Relaxed surfaces of Ba5Cu4Pd4 (Immm)

Miller indices refer to the conventional cell with roughly a = 4.4 Å, b = 34.6 Å, c = 4.5 Å. A slab's termination, or an adsorbate's site, needn't be the most stable one. Unless it was free, the lattice is the bulk crystal's, which may come from another functional.

A (010) slab (Ba5Cu4Pd4), relaxed in r2SCAN+rVV10:
13
Lattice="4.418 0 0 0 4.4711 0 0 0 30.4127" pbc="T T F"
Ba 0 0 7.807
Pd 2.209 2.236 8.961
Cu 0 2.236 10.196
Ba 2.209 0 11.47
Pd 0 2.236 12.728
Cu 2.209 2.236 13.992
Ba 0 0 15.206
Cu 2.209 2.236 16.42
Pd 0 2.236 17.685
Ba 2.209 0 18.942
Cu 0 2.236 20.216
Pd 2.209 2.236 21.451
Ba 0 0 22.606
